Relaxed structures from a DFT study of interstitial H at the I1 stacking fault on (0001) in GaN (P63mc)

They can include metastable forms and reference structures, such as a clean host or a free molecule. Learned potentials proposed many of the starting structures, and made any amorphous part.

A guest at one site (Ga108HN108, charge +1), relaxed in r2SCAN:
217
Lattice="9.551 -5.5143 0 0 11.0286 0 -1.5918 0.9191 23.3344" pbc="T T T"
N 4.775 -2.757 1.946
N 6.368 0 1.946
N 7.959 2.758 1.946
N 6.366 5.514 1.946
N 1.592 8.273 1.946
N 7.96 -2.758 1.954
N -0.001 0.002 1.954
N 3.184 0.002 1.954
N 1.592 2.758 1.966
N 4.775 2.757 1.954
N 0.001 5.515 1.954
N 3.182 5.515 1.954
Ga 4.779 -0.92 2.577
Ga 7.957 -0.917 2.578
Ga -0.005 1.836 2.579
Ga 3.189 1.836 2.579
Ga 6.37 1.837 2.577
Ga 1.592 4.602 2.579
Ga 4.777 4.597 2.578
Ga 7.956 4.594 2.577
Ga 0 7.357 2.577
Ga 3.183 7.357 2.577
Ga 6.364 7.351 2.577
Ga 1.592 10.108 2.578
N 4.778 -0.919 4.535
N 7.957 -0.917 4.537
N 6.369 1.837 4.535
N 4.777 4.597 4.537
N 7.956 4.596 4.535
N 0.001 7.356 4.535
N 3.183 7.356 4.535
N 6.366 7.351 4.535
N 1.592 10.108 4.537
N 0 1.839 4.564
N 3.184 1.839 4.564
N 1.592 4.596 4.564
Ga 1.592 2.758 5.093
Ga 4.775 -2.757 5.168
Ga 7.943 -2.75 5.167
Ga 3.186 -0.017 5.167
Ga 6.365 0.002 5.174
Ga 4.792 2.765 5.167
Ga 7.959 2.758 5.168
Ga -0.014 5.525 5.167
Ga 3.198 5.525 5.167
Ga 6.369 5.516 5.174
Ga 1.592 8.27 5.174
Ga -0.002 11.012 5.167
N 4.775 -2.757 7.123
N 7.931 -2.75 7.122
N 3.192 -0.028 7.122
N 6.368 0 7.13
N 4.804 2.764 7.122
N 7.959 2.758 7.123
N -0.02 5.536 7.122
N 3.203 5.536 7.122
N 6.366 5.514 7.13
N 1.592 8.273 7.13
N -0.009 11.002 7.122
N 1.591 2.758 7.219
Ga 4.792 -0.936 7.777
Ga 7.954 -0.915 7.781
Ga -0.13 1.764 7.765
Ga 3.315 1.762 7.764
Ga 6.391 1.833 7.777
Ga 4.781 4.599 7.781
Ga 7.942 4.579 7.777
Ga 1.591 4.748 7.764
Ga 6.344 7.347 7.777
Ga -0.007 7.377 7.777
Ga 3.19 7.376 7.777
Ga 1.591 10.104 7.781
H 1.597 2.759 8.245
N 6.367 -3.676 9.725
N 1.592 -0.918 9.725
N 4.776 -0.919 9.725
N 7.959 -0.919 9.725
N 0.001 1.84 9.71
N 3.182 1.84 9.71
N 6.368 1.838 9.725
N 1.592 4.594 9.71
N 4.775 4.596 9.725
N 7.958 4.596 9.725
N 0 7.354 9.725
N 3.183 7.354 9.725
Ga 4.775 -2.757 10.376
Ga 7.954 -2.754 10.374
Ga 3.183 -0.005 10.374
Ga 6.366 0.001 10.374
Ga 1.591 2.758 10.414
Ga 4.78 2.761 10.374
Ga 7.959 2.758 10.376
Ga -0.005 5.518 10.374
Ga 3.188 5.517 10.374
Ga 6.368 5.515 10.374
Ga 1.592 8.271 10.374
Ga 0 11.024 10.374
N 4.775 -2.757 12.321
N 7.96 -2.757 12.319
N 0 0.002 12.319
N 3.183 0.002 12.319
N 6.368 0 12.32
N 1.592 2.758 12.333
N 4.774 2.757 12.319
N 7.959 2.758 12.321
N 0.001 5.514 12.319
N 3.182 5.514 12.319
N 6.367 5.515 12.32
N 1.592 8.273 12.32
Ga 7.958 -4.595 12.97
Ga 3.184 -1.838 12.97
Ga 6.367 -1.837 12.97
Ga 1.592 0.913 12.976
Ga 4.776 0.919 12.97
Ga 7.959 0.92 12.97
Ga -0.006 3.68 12.976
Ga 3.189 3.68 12.976
Ga 6.368 3.677 12.97
Ga 1.592 6.435 12.97
Ga 4.776 6.434 12.97
Ga 0 9.191 12.97
N 7.959 -4.595 14.917
N 3.183 -1.837 14.916
N 6.368 -1.838 14.916
N 1.592 0.919 14.919
N 4.775 0.92 14.917
N 7.959 0.919 14.916
N -0.001 3.677 14.919
N 3.184 3.677 14.919
N 6.367 3.676 14.916
N 1.592 6.434 14.917
N 4.775 6.434 14.916
N 0 9.192 14.916
Ga 4.775 -2.757 15.56
Ga 7.958 -2.757 15.562
Ga -0.001 0 15.562
Ga 3.184 0 15.562
Ga 6.368 0 15.56
Ga 1.592 2.758 15.562
Ga 4.776 2.757 15.562
Ga 7.959 2.758 15.56
Ga 0 5.516 15.562
Ga 3.183 5.516 15.562
Ga 6.367 5.515 15.56
Ga 1.592 8.272 15.56
N 4.776 -2.757 17.51
N 7.959 -2.757 17.511
N 0 0.001 17.511
N 3.184 0.001 17.511
N 6.367 0 17.51
N 1.591 2.758 17.511
N 4.775 2.758 17.511
N 7.959 2.758 17.51
N 0 5.515 17.511
N 3.183 5.515 17.511
N 6.367 5.515 17.51
N 1.592 8.272 17.51
Ga 3.184 -1.838 18.15
Ga 6.367 3.677 18.15
Ga 4.775 6.434 18.15
Ga 0 9.191 18.15
Ga 7.959 -4.595 18.151
Ga 6.367 -1.838 18.15
Ga 1.592 0.92 18.151
Ga 4.776 0.919 18.15
Ga 7.959 0.92 18.15
Ga 0 3.677 18.151
Ga 3.183 3.677 18.151
Ga 1.591 6.434 18.151
N 7.959 -4.594 20.103
N 3.183 -1.838 20.102
N 6.368 -1.838 20.103
N 1.591 0.92 20.103
N 4.776 0.919 20.103
N 7.959 0.919 20.103
N 0 3.677 20.104
N 3.183 3.677 20.103
N 6.367 3.677 20.102
N 1.591 6.433 20.103
N 4.775 6.434 20.103
N 0 9.191 20.103
Ga 4.776 -2.756 20.738
Ga 7.959 -2.756 20.74
Ga 0 0.001 20.739
Ga 3.183 0.001 20.738
Ga 6.368 0 20.739
Ga 1.591 2.758 20.74
Ga 4.775 2.758 20.738
Ga 7.959 2.757 20.738
Ga 0 5.514 20.74
Ga 3.183 5.515 20.739
Ga 6.367 5.515 20.738
Ga 1.592 8.272 20.738
N 4.776 -2.756 22.693
N 7.96 -2.756 22.698
N 0 0.001 22.695
N 3.183 0.001 22.693
N 6.368 0 22.695
N 1.59 2.758 22.698
N 4.775 2.758 22.693
N 7.959 2.757 22.693
N 0 5.514 22.698
N 3.183 5.515 22.695
N 6.368 5.515 22.693
N 1.592 8.271 22.693
Ga 3.184 -1.837 23.324
Ga 6.367 -1.838 23.327
Ga -1.592 0.92 23.327
Ga 1.592 0.92 23.327
Ga 4.775 0.92 23.324
Ga 0 3.677 23.331
Ga 3.184 3.677 23.327
Ga 6.367 3.677 23.324
Ga -1.592 6.434 23.327
Ga 1.592 6.434 23.327
Ga 4.775 6.434 23.324
Ga 0 9.191 23.324

A guest at one site (Ga108HN108, charge +1), relaxed in r2SCAN:
217
Lattice="9.551 -5.5143 0 0 11.0286 0 -1.5918 0.9191 23.3344" pbc="T T T"
N 4.782 -2.761 1.949
N 7.963 -2.759 1.948
N 3.191 -0.01 1.943
N 4.789 2.757 1.943
N 7.966 2.754 1.949
N 0.004 5.513 1.948
N 3.193 5.514 1.945
N 6.374 5.512 1.948
N 1.598 8.268 1.948
N 0.005 11.021 1.945
N 6.375 -0.004 1.95
N 1.6 2.753 1.954
Ga 3.205 1.827 2.548
Ga 4.784 -0.925 2.578
Ga 7.966 -0.922 2.582
Ga -0.002 1.829 2.562
Ga 6.377 1.834 2.578
Ga 1.599 4.603 2.562
Ga 4.783 4.594 2.576
Ga 7.963 4.591 2.579
Ga 6.372 7.348 2.579
Ga 0.006 7.351 2.579
Ga 3.19 7.352 2.579
Ga 1.597 10.104 2.576
N 6.375 -3.68 4.541
N 4.785 -0.924 4.539
N 7.97 -0.925 4.546
N 0.008 1.83 4.531
N 3.221 1.817 4.518
N 6.377 1.833 4.539
N 1.604 4.593 4.531
N 4.782 4.594 4.538
N 7.964 4.592 4.539
N 0.008 7.349 4.541
N 3.19 7.351 4.539
N 1.597 10.106 4.538
Ga 1.637 2.732 5.024
Ga 4.782 -2.76 5.17
Ga 7.962 -2.765 5.169
Ga 3.191 -0.016 5.161
Ga 6.375 -0.004 5.173
Ga 4.794 2.759 5.161
Ga 7.965 2.754 5.17
Ga 0.008 5.517 5.169
Ga 3.195 5.516 5.169
Ga 6.375 5.511 5.174
Ga 1.598 8.267 5.174
Ga 0.004 11.019 5.169
H 0.627 3.314 6.764
N 7.973 -2.764 7.138
N 4.778 -2.742 7.128
N 3.164 0.016 7.123
N 6.368 0 7.131
N 7.948 2.748 7.128
N 1.476 2.825 7.084
N 4.752 2.767 7.123
N 0.013 5.507 7.138
N 3.208 5.538 7.13
N 6.37 5.517 7.132
N 1.591 8.269 7.132
N -0.008 10.996 7.13
Ga 4.778 -0.913 7.774
Ga 7.956 -0.916 7.789
Ga 3.236 1.809 7.79
Ga 6.364 1.834 7.774
Ga 4.785 4.608 7.782
Ga 7.943 4.574 7.779
Ga -0.008 7.36 7.776
Ga 3.194 7.378 7.779
Ga 6.357 7.357 7.776
Ga 1.587 10.096 7.782
Ga -0.088 1.729 7.853
Ga 1.643 4.727 7.853
N 6.362 -3.67 9.725
N 4.766 -0.909 9.722
N 7.955 -0.916 9.734
N 6.354 1.842 9.722
N 3.159 1.853 9.707
N 4.772 4.602 9.728
N 7.953 4.595 9.728
N -0.008 7.355 9.725
N 3.181 7.358 9.728
N 1.585 10.11 9.728
N -0.011 1.829 9.759
N 1.595 4.61 9.759
Ga 4.771 -2.748 10.374
Ga 7.942 -2.75 10.389
Ga 3.172 0 10.373
Ga 6.359 0.006 10.375
Ga 1.578 2.766 10.384
Ga 4.77 2.768 10.373
Ga 7.95 2.757 10.374
Ga -0.015 5.526 10.389
Ga 3.197 5.53 10.397
Ga 6.366 5.521 10.375
Ga 1.586 8.271 10.375
Ga -0.007 11.01 10.397
N 4.772 -2.751 12.321
N 7.954 -2.754 12.329
N 3.178 0.007 12.316
N 6.362 0.004 12.321
N 1.587 2.761 12.323
N 4.767 2.759 12.316
N 7.953 2.758 12.321
N -0.005 5.518 12.329
N 3.183 5.52 12.334
N 6.363 5.518 12.322
N 1.587 8.274 12.322
N -0.005 11.027 12.334
Ga 3.179 -1.834 12.969
Ga 6.362 -1.833 12.975
Ga 1.587 0.921 12.975
Ga 4.771 0.922 12.97
Ga 7.952 0.922 12.975
Ga -0.006 3.68 12.977
Ga 3.18 3.68 12.975
Ga 6.362 3.679 12.969
Ga 1.588 6.438 12.977
Ga 4.776 6.441 12.977
Ga 7.954 6.435 12.977
Ga -0.006 9.187 12.977
N 7.957 -4.594 14.921
N 3.181 -1.835 14.915
N 6.365 -1.835 14.919
N 1.59 0.921 14.919
N 4.773 0.921 14.916
N 7.956 0.921 14.919
N -0.002 3.678 14.92
N 3.181 3.678 14.919
N 6.364 3.678 14.915
N 1.59 6.435 14.921
N 4.774 6.437 14.921
N -0.003 9.191 14.921
Ga 4.773 -2.754 15.562
Ga 7.957 -2.755 15.563
Ga -0.002 0.001 15.562
Ga 3.182 0.002 15.562
Ga 6.364 0.002 15.562
Ga 1.59 2.759 15.564
Ga 4.773 2.759 15.562
Ga 7.955 2.759 15.562
Ga -0.003 5.517 15.563
Ga 3.182 5.516 15.562
Ga 6.365 5.515 15.563
Ga 1.59 8.274 15.563
N 4.775 -2.756 17.51
N 7.959 -2.756 17.511
N 0 0.001 17.511
N 3.184 0.001 17.51
N 6.367 0.001 17.511
N 1.592 2.758 17.512
N 4.775 2.758 17.51
N 7.959 2.758 17.51
N 0 5.515 17.511
N 3.184 5.515 17.511
N 6.367 5.514 17.511
N 1.592 8.272 17.511
Ga 4.776 0.92 18.15
Ga 4.776 6.434 18.149
Ga 0 9.191 18.149
Ga 7.959 -4.595 18.15
Ga 3.184 -1.837 18.15
Ga 6.367 -1.837 18.15
Ga 1.592 0.919 18.15
Ga 7.959 0.92 18.15
Ga 0 3.677 18.151
Ga 3.184 3.677 18.15
Ga 6.367 3.676 18.15
Ga 1.592 6.434 18.15
N 7.961 -4.596 20.102
N 3.186 -1.839 20.101
N 6.37 -1.839 20.102
N 1.594 0.918 20.102
N 4.778 0.918 20.101
N 7.961 0.918 20.102
N 0.002 3.675 20.103
N 3.186 3.675 20.102
N 6.37 3.675 20.101
N 1.594 6.433 20.102
N 4.778 6.433 20.101
N 0.002 9.189 20.101
Ga 4.778 -2.758 20.737
Ga 7.961 -2.758 20.738
Ga 0.002 -0.002 20.736
Ga 3.187 -0.001 20.737
Ga 6.37 -0.001 20.737
Ga 1.594 2.756 20.738
Ga 4.779 2.756 20.737
Ga 7.962 2.757 20.737
Ga 0.002 5.514 20.738
Ga 3.187 5.514 20.736
Ga 6.369 5.513 20.736
Ga 1.594 8.271 20.736
N 4.78 -2.759 22.692
N 7.963 -2.759 22.695
N 3.19 -0.003 22.692
N 6.371 -0.002 22.692
N 1.597 2.755 22.695
N 4.782 2.754 22.692
N 7.964 2.755 22.692
N 0.004 5.513 22.695
N 3.189 5.514 22.691
N 6.371 5.512 22.692
N 1.596 8.271 22.692
N 0.004 11.025 22.691
Ga 3.188 -1.841 23.325
Ga 6.37 -1.839 23.323
Ga 1.597 0.913 23.319
Ga 4.78 0.917 23.325
Ga 0.005 3.674 23.323
Ga 3.192 3.676 23.319
Ga 6.372 3.674 23.325
Ga -1.589 6.432 23.323
Ga 1.598 6.433 23.321
Ga 4.781 6.432 23.324
Ga 0.004 9.188 23.324
Ga -1.588 11.943 23.321

A guest at one site (Ga108HN108, charge +1), relaxed in r2SCAN:
217
Lattice="9.551 -5.5143 0 0 11.0286 0 -1.5918 0.9191 23.3344" pbc="T T T"
Ga 4.776 -2.757 0.003
Ga 7.961 -2.758 0.008
Ga 0.001 0.002 0.008
Ga 3.185 0.002 0.007
Ga 6.368 0.001 0.002
Ga 1.593 2.758 0.01
Ga 4.775 2.757 0.007
Ga 7.96 2.757 0.003
Ga 0.002 5.514 0.008
Ga 3.183 5.514 0.008
Ga 6.368 5.515 0.003
Ga 1.593 8.272 0.003
N 4.776 -2.757 1.956
N 7.962 -2.758 1.965
N 0 0.003 1.964
N 3.185 0.003 1.964
N 6.368 0.001 1.955
N 1.593 2.758 1.968
N 4.775 2.756 1.964
N 7.96 2.758 1.956
N 0.003 5.514 1.965
N 3.182 5.514 1.964
N 6.368 5.515 1.955
N 1.593 8.272 1.955
Ga 4.779 -0.92 2.587
Ga 7.958 -0.917 2.585
Ga 0.002 1.839 2.598
Ga 3.183 1.839 2.598
Ga 6.371 1.837 2.587
Ga 1.593 4.594 2.598
Ga 4.779 4.597 2.585
Ga 7.957 4.594 2.587
Ga 0.001 7.356 2.587
Ga 3.184 7.356 2.587
Ga 6.365 7.351 2.587
Ga 1.593 10.107 2.585
N 4.781 -0.921 4.542
N 7.954 -0.915 4.541
N 6.373 1.836 4.542
N 4.782 4.599 4.54
N 7.955 4.593 4.542
N 0.001 7.358 4.542
N 3.185 7.358 4.542
N 6.363 7.35 4.542
N 1.593 10.104 4.54
N 0.003 1.84 4.568
N 3.183 1.84 4.568
N 1.593 4.594 4.568
Ga 4.776 -2.757 5.179
Ga 7.945 -2.75 5.162
Ga 3.186 -0.016 5.162
Ga 6.365 0.002 5.18
Ga 1.593 2.758 5.192
Ga 4.791 2.764 5.162
Ga 7.96 2.758 5.179
Ga -0.012 5.524 5.162
Ga 3.198 5.524 5.162
Ga 6.371 5.517 5.18
Ga 1.593 8.268 5.18
Ga -0.001 11.013 5.162
N 4.776 -2.757 7.137
N 7.933 -2.746 7.118
N 3.189 -0.028 7.118
N 6.365 0.002 7.139
N 4.803 2.768 7.118
N 7.96 2.758 7.137
N -0.022 5.533 7.118
N 3.207 5.533 7.118
N 6.371 5.517 7.139
N 1.593 8.268 7.139
N -0.004 11.001 7.118
N 1.593 2.758 7.223
Ga -0.077 1.794 7.692
Ga 3.263 1.794 7.692
Ga 1.593 4.686 7.692
Ga 4.785 -0.928 7.779
Ga 7.953 -0.915 7.773
Ga 6.381 1.836 7.779
Ga 4.783 4.6 7.773
Ga 7.952 4.586 7.779
Ga -0.004 7.365 7.779
Ga 3.189 7.365 7.779
Ga 6.355 7.351 7.779
Ga 1.593 10.102 7.773
N 6.371 -3.674 9.735
N 1.593 -0.919 9.728
N 4.773 -0.917 9.735
N 7.96 -0.918 9.728
N -0.036 1.817 9.68
N 3.221 1.817 9.68
N 6.366 1.841 9.735
Ga 1.593 2.758 9.665
N 1.593 4.638 9.68
N 4.777 4.596 9.728
N 7.963 4.597 9.735
N 0 7.35 9.735
N 3.185 7.35 9.735
Ga 4.776 -2.757 10.376
Ga 7.953 -2.746 10.378
Ga 3.179 -0.011 10.378
Ga 6.364 0.003 10.376
Ga 4.784 2.768 10.378
Ga 7.96 2.758 10.376
Ga -0.012 5.516 10.378
Ga 3.197 5.516 10.378
Ga 6.372 5.517 10.376
Ga 1.593 8.267 10.376
Ga 0.006 11.018 10.378
H 1.592 2.758 11.582
N 4.776 -2.757 12.328
N 7.964 -2.756 12.329
N 0.003 0.004 12.329
N 3.182 0.004 12.329
N 6.367 0.001 12.329
N 4.772 2.758 12.329
N 7.96 2.758 12.328
N 0.002 5.511 12.329
N 3.183 5.511 12.329
N 6.369 5.515 12.329
N 1.593 8.271 12.329
N 1.593 2.758 12.59
Ga 7.959 -4.595 12.984
Ga 6.362 -1.837 12.98
Ga 1.593 0.855 13.042
Ga 4.777 0.919 12.984
Ga 7.956 0.924 12.98
Ga -0.055 3.709 13.042
Ga 3.24 3.709 13.042
Ga 6.374 3.678 12.98
Ga 1.593 6.435 12.984
Ga 4.78 6.439 12.98
Ga -0.001 9.185 12.98
Ga 3.187 9.185 12.98
N 7.961 -4.594 14.931
N 3.185 -1.837 14.927
N 6.368 -1.838 14.927
N 4.775 0.92 14.931
N 7.961 0.92 14.927
N 6.368 3.676 14.927
N 1.593 6.433 14.931
N 4.776 6.434 14.927
N 0 9.191 14.927
N 1.593 0.907 14.967
N -0.01 3.683 14.967
N 3.195 3.683 14.967
Ga 4.776 -2.757 15.575
Ga 7.95 -2.76 15.592
Ga 3.193 -0.006 15.592
Ga 6.369 0 15.575
Ga 1.593 2.758 15.591
Ga 4.786 2.754 15.592
Ga 7.96 2.758 15.575
Ga -0.001 5.525 15.592
Ga 3.186 5.525 15.592
Ga 6.367 5.514 15.575
Ga 1.593 8.273 15.575
Ga -0.007 11.022 15.592
N 4.776 -2.757 17.522
N 7.957 -2.759 17.534
N 3.188 -0.001 17.534
N 6.369 0 17.523
N 1.592 2.758 17.533
N 4.779 2.756 17.534
N 7.96 2.758 17.522
N 0.001 5.518 17.534
N 3.184 5.519 17.534
N 6.367 5.514 17.523
N 1.593 8.273 17.523
N -0.003 11.027 17.534
Ga 6.366 -1.837 18.17
Ga 1.592 0.918 18.171
Ga 4.78 0.918 18.173
Ga 7.958 0.921 18.17
Ga -0.001 3.678 18.171
Ga 3.186 3.678 18.171
Ga 6.371 3.678 18.169
Ga 1.592 6.437 18.173
Ga 4.778 6.435 18.17
Ga 7.957 6.432 18.173
Ga 0 9.189 18.17
Ga 3.185 9.188 18.169
N 7.959 -4.595 20.12
N 3.184 -1.839 20.117
N 6.368 -1.837 20.118
N 1.592 0.92 20.119
N 4.777 0.919 20.12
N 7.959 0.92 20.118
N 0 3.677 20.119
N 3.184 3.677 20.119
N 6.369 3.677 20.117
N 1.592 6.434 20.12
N 4.777 6.434 20.118
N 0.001 9.19 20.118
Ga 4.777 -2.756 20.756
Ga 7.96 -2.756 20.756
Ga 0.001 0 20.756
Ga 3.184 0 20.754
Ga 6.369 0 20.758
Ga 1.592 2.758 20.756
Ga 4.776 2.758 20.754
Ga 7.96 2.757 20.756
Ga 0 5.515 20.756
Ga 3.184 5.515 20.756
Ga 6.368 5.515 20.756
Ga 1.593 8.272 20.756
N 4.777 -2.756 22.706
N 7.961 -2.756 22.709
N 0.001 0.001 22.708
N 3.183 0.001 22.706
N 6.369 0 22.709
N 1.592 2.758 22.708
N 4.775 2.758 22.706
N 7.96 2.756 22.706
N 0.001 5.514 22.709
N 3.184 5.514 22.708
N 6.369 5.515 22.707
N 1.593 8.271 22.707

A guest at one site (Ga108HN108, charge +1), relaxed in r2SCAN:
217
Lattice="9.551 -5.5143 0 0 11.0286 0 -1.5918 0.9191 23.3344" pbc="T T T"
Ga 9.549 -5.513 0.006
Ga 4.775 -2.755 0.006
Ga 7.957 -2.755 0.005
Ga 3.182 0.002 0.007
Ga 6.366 0.001 0.006
Ga 9.549 0.001 0.006
Ga 1.591 2.759 0.006
Ga 4.775 2.759 0.006
Ga 7.958 2.759 0.007
Ga 3.183 5.516 0.007
Ga 6.366 5.517 0.006
Ga 1.591 8.273 0.006
N 4.777 -2.756 1.954
N 7.96 -2.756 1.953
N 0.001 0.001 1.954
N 3.185 0.001 1.955
N 6.368 0 1.954
N 1.593 2.758 1.954
N 4.777 2.758 1.954
N 7.96 2.758 1.955
N 0.001 5.515 1.954
N 3.184 5.515 1.955
N 6.368 5.515 1.954
N 1.593 8.272 1.954
Ga 6.369 -3.676 2.594
Ga 1.593 -0.919 2.594
Ga 4.777 -0.919 2.594
Ga 7.96 -0.919 2.594
Ga 0.001 1.839 2.593
Ga 3.185 1.839 2.594
Ga 6.368 1.839 2.593
Ga 1.593 4.596 2.594
Ga 4.777 4.596 2.593
Ga 7.96 4.596 2.594
Ga 0.001 7.353 2.593
Ga 3.185 7.353 2.593
N 6.371 -3.677 4.545
N 1.595 -0.92 4.545
N 4.779 -0.92 4.545
N 7.963 -0.92 4.545
N 0.003 1.838 4.545
N 3.187 1.838 4.545
N 6.371 1.837 4.544
N 1.595 4.595 4.545
N 4.779 4.595 4.545
N 7.962 4.595 4.545
N 0.003 7.352 4.545
N 3.187 7.352 4.544
Ga 4.779 -2.759 5.179
Ga 7.962 -2.758 5.181
Ga 0.003 -0.001 5.18
Ga 3.187 -0.001 5.179
Ga 6.372 0 5.179
Ga 1.595 2.757 5.18
Ga 4.78 2.757 5.18
Ga 7.963 2.756 5.18
Ga 0.003 5.514 5.18
Ga 3.187 5.514 5.18
Ga 6.37 5.514 5.18
Ga 1.595 8.27 5.18
N 4.782 -2.761 7.134
N 7.964 -2.759 7.136
N 0.004 -0.002 7.136
N 3.19 -0.003 7.135
N 6.375 -0.002 7.134
N 1.597 2.756 7.136
N 4.782 2.756 7.135
N 7.964 2.754 7.135
N 0.005 5.513 7.135
N 3.19 5.513 7.135
N 6.372 5.513 7.135
N 1.597 8.268 7.135
Ga 6.374 -3.679 7.768
Ga 1.597 -0.923 7.762
Ga 4.785 -0.924 7.76
Ga 7.966 -0.921 7.768
Ga 0.005 1.837 7.765
Ga 3.19 1.837 7.762
Ga 6.373 1.836 7.767
Ga 1.597 4.596 7.764
Ga 4.781 4.594 7.768
Ga 7.962 4.592 7.764
Ga 0.005 7.35 7.768
Ga 3.19 7.351 7.767
N 6.377 -3.68 9.728
N 1.6 -0.923 9.723
N 4.792 -0.927 9.718
N 7.969 -0.923 9.728
N 0.007 1.835 9.725
N 3.192 1.835 9.723
N 6.373 1.834 9.726
N 1.599 4.598 9.723
N 4.782 4.593 9.726
N 7.962 4.589 9.723
N 0.006 7.35 9.726
N 3.191 7.351 9.726
Ga 3.203 -0.01 10.323
Ga 1.6 2.763 10.337
Ga 0 11.021 10.337
Ga 4.785 -2.762 10.353
Ga 7.967 -2.761 10.357
Ga 6.378 -0.004 10.353
Ga 4.784 2.756 10.353
Ga 7.964 2.752 10.355
Ga 0.007 5.513 10.355
Ga 3.191 5.514 10.355
Ga 6.373 5.511 10.355
Ga 1.598 8.267 10.353
N 4.786 -2.761 12.317
N 7.971 -2.763 12.324
N 3.22 -0.02 12.295
N 6.377 -0.005 12.317
N 1.605 2.754 12.308
N 4.783 2.756 12.317
N 7.965 2.753 12.317
N 0.009 5.511 12.319
N 3.191 5.513 12.317
N 6.376 5.51 12.319
N 1.598 8.267 12.317
N 0.011 11.02 12.308
Ga 1.638 0.893 12.813
Ga 4.795 0.921 12.942
Ga 0.01 3.678 12.949
Ga 3.196 3.678 12.949
Ga 7.963 6.425 12.949
Ga 0.005 9.181 12.949
Ga 3.193 9.175 12.942
Ga 6.377 -1.842 12.954
Ga 7.967 0.915 12.951
Ga 6.376 3.673 12.955
Ga 1.6 6.429 12.955
Ga 4.784 6.431 12.951
H 0.625 1.479 14.555
N 7.974 -4.603 14.919
N 3.165 -1.821 14.904
N 6.37 -1.838 14.912
N 4.753 0.929 14.904
N 7.949 0.91 14.908
N 1.477 0.987 14.865
N 0.015 3.668 14.919
N 3.21 3.7 14.91
N 6.371 3.679 14.913
N 1.593 6.43 14.913
N 4.779 6.449 14.908
N -0.006 9.157 14.91
Ga 4.779 -2.751 15.555
Ga 7.957 -2.755 15.569
Ga 3.238 -0.03 15.573
Ga 6.365 -0.004 15.555
Ga 7.944 2.735 15.559
Ga 4.787 2.769 15.562
Ga 1.645 2.891 15.634
Ga -0.007 5.522 15.556
Ga 3.196 5.54 15.559
Ga 6.358 5.518 15.556
Ga 1.588 8.258 15.562
Ga -0.088 10.917 15.634
N 7.956 -2.754 17.513
N 4.767 -2.747 17.502
N 3.161 0.014 17.488
N 6.355 0.004 17.502
N 1.596 2.772 17.538
N 4.773 2.763 17.508
N 7.955 2.757 17.507
N -0.006 5.517 17.505
N 3.182 5.52 17.507
N 6.363 5.52 17.505
N 1.586 8.272 17.508
N -0.01 11.02 17.538
Ga 6.36 -1.833 18.156
Ga 1.579 0.927 18.165
Ga 4.772 0.93 18.156
Ga 7.951 0.92 18.156
Ga -0.014 3.688 18.17
Ga 3.198 3.692 18.178
Ga 6.367 3.682 18.158
Ga 1.588 6.433 18.158
Ga 4.772 6.442 18.156
Ga 7.943 6.441 18.17
Ga -0.005 9.172 18.179
Ga 3.174 9.19 18.156
N 7.955 -4.592 20.109
N 3.179 -1.831 20.097
N 6.364 -1.835 20.1
N 1.587 0.923 20.102
N 4.768 0.921 20.097
N 7.954 0.921 20.101
N -0.004 3.68 20.109
N 3.184 3.681 20.113
N 6.365 3.679 20.102
N 1.589 6.436 20.102
N 4.773 6.439 20.101
N -0.003 9.189 20.113
Ga 4.773 -2.752 20.748
Ga 6.363 0.002 20.748
Ga 7.954 -2.753 20.754
Ga -0.005 0.002 20.754
Ga 3.18 0.004 20.752
Ga 1.589 2.762 20.754
Ga 4.776 2.759 20.753
Ga 7.953 2.757 20.754
Ga -0.004 5.52 20.753
Ga 3.182 5.521 20.754
Ga 6.362 5.517 20.753
Ga 1.591 8.272 20.753
N 4.774 -2.754 22.694
N 7.957 -2.755 22.698
N -0.001 0.002 22.697
N 3.182 0.002 22.695
N 6.365 0.002 22.694
N 1.591 2.759 22.697
N 4.775 2.758 22.697
N 7.957 2.758 22.698
N -0.001 5.517 22.697
N 3.183 5.517 22.698
N 6.365 5.516 22.697
N 1.592 8.273 22.697
